Relaxed surfaces of LiTe3Sn2 (P-3m1)

Miller indices refer to the conventional cell with roughly a = 4.3 Å, c = 10.4 Å. A slab's termination, or an adsorbate's site, needn't be the most stable one. Unless it was free, the lattice is the bulk crystal's, which may come from another functional.

A (01-12) slab (5 Li, 10 Sn and 15 Te atoms), relaxed in r2SCAN+rVV10:
30
Lattice="4.2884 0 0 0 13.1127 0 0 0 26.6746" pbc="T T F"
Te 0 4.341 7.079
Sn 2.144 6.601 7.229
Te 0 8.921 7.15
Te 0 13.017 7.191
Li 2.144 10.911 7.343
Sn 2.144 1.981 7.411
Sn 0 8.868 10.127
Li 0 13.078 10.053
Sn 0 4.252 10.216
Te 2.144 6.566 10.168
Te 2.144 2.068 10.335
Te 2.144 11.029 10.296
Li 2.144 2.104 13.337
Te 0 4.211 13.347
Te 0 8.66 13.337
Sn 2.144 10.955 13.27
Te 0 13.11 13.328
Sn 2.144 6.365 13.404
Te 2.144 2.14 16.339
Te 2.144 6.291 16.379
Sn 0 8.452 16.548
Te 2.144 10.754 16.506
Sn 0 13.068 16.459
Li 0 4.242 16.621
Sn 2.144 2.227 19.263
Li 2.144 6.41 19.331
Sn 2.144 10.72 19.446
Te 0 4.303 19.483
Te 0 8.4 19.524
Te 0 12.979 19.596

A (01-13) slab (10 Li, 20 Sn and 30 Te atoms), relaxed in r2SCAN+rVV10 with the first 22 atoms held:
60
Lattice="4.2884 0 0 0 31.0424 0 0 0 27.2083" pbc="T T F"
Sn 0 9.523 11.546
Sn 2.144 25.045 11.546
Te 2.144 7.389 11.968
Te 0 22.911 11.968
Li 0 5.332 12.311
Li 2.144 20.853 12.311
Te 2.144 3.274 12.655
Te 0 18.796 12.655
Sn 0 1.14 13.077
Sn 2.144 16.662 13.077
Te 0 14.425 13.604
Te 2.144 29.947 13.604
Sn 2.144 12.189 14.132
Sn 0 27.711 14.132
Te 0 10.055 14.554
Te 2.144 25.576 14.554
Li 2.144 7.998 14.897
Li 0 23.519 14.897
Te 0 5.94 15.24
Te 2.144 21.462 15.24
Sn 2.144 3.806 15.662
Sn 0 19.327 15.662
Te 2.144 28.853 7.4
Te 0 13.035 7.468
Li 0 30.469 7.609
Sn 0 26.606 8.106
Te 0 8.904 8.237
Sn 2.144 11.154 8.194
Te 2.144 24.44 8.365
Sn 2.144 6.865 9.14
Sn 0 22.232 9.138
Te 0 4.835 9.236
Te 2.144 20.18 9.409
Li 0 18.204 9.829
Li 2.144 2.733 9.903
Te 0 0.792 9.985
Te 2.144 16.189 10.077
Sn 0 14.048 10.4
Sn 2.144 29.578 10.37
Te 2.144 11.756 11.008
Te 0 27.331 10.961
Te 0 1.52 16.248
Te 2.144 17.095 16.201
Sn 0 14.803 16.808
Sn 2.144 30.315 16.839
Te 2.144 12.662 17.131
Te 0 28.059 17.224
Li 2.144 26.118 17.305
Li 0 10.647 17.379
Te 2.144 8.67 17.799
Te 0 24.016 17.972
Sn 0 6.619 18.071
Sn 2.144 21.986 18.068
Te 2.144 4.411 18.843
Sn 2.144 17.697 19.015
Te 0 19.947 18.971
Sn 0 2.245 19.102
Li 0 29.424 19.599
Te 0 15.815 19.74
Te 2.144 -0.002 19.808

A (01-11) slab (8 Li, 16 Sn and 24 Te atoms), relaxed in r2SCAN+rVV10 with the first 18 atoms held:
48
Lattice="4.2884 0 0 0 22.853 0 0 0 28.3289" pbc="T T F"
Sn 2.144 5.291 11.867
Sn 0 16.718 11.867
Te 0 7.524 12.408
Te 2.144 18.95 12.408
Sn 2.144 9.757 12.95
Sn 0 21.183 12.95
Te 2.144 0.424 13.539
Te 0 11.851 13.539
Li 0 2.414 14.164
Li 2.144 13.841 14.164
Te 2.144 4.404 14.79
Te 0 15.831 14.79
Sn 0 6.498 15.379
Sn 2.144 17.925 15.379
Te 2.144 8.731 15.921
Te 0 20.157 15.921
Sn 0 10.964 16.462
Sn 2.144 22.39 16.462
Te 2.144 2.076 7.543
Li 0 0.456 7.705
Te 0 13.552 7.698
Sn 0 4.046 8.47
Sn 2.144 15.287 8.565
Te 0 17.601 8.702
Te 2.144 6.3 8.8
Sn 0 8.383 9.568
Sn 2.144 19.63 9.556
Te 0 21.832 9.969
Te 2.144 10.581 10.13
Li 2.144 1.19 10.326
Li 0 12.566 10.387
Te 0 3.156 11.258
Te 2.144 14.569 11.336
Te 0 1.686 16.992
Te 2.144 13.098 17.071
Li 2.144 3.689 17.942
Li 0 15.065 18.003
Te 0 5.673 18.199
Te 2.144 17.275 18.36
Sn 2.144 7.872 18.761
Sn 0 19.478 18.773
Te 0 9.955 19.529
Te 2.144 21.506 19.627
Sn 0 0.968 19.764
Sn 2.144 12.209 19.859
Te 2.144 2.703 20.631
Li 2.144 15.799 20.624
Te 0 14.179 20.786
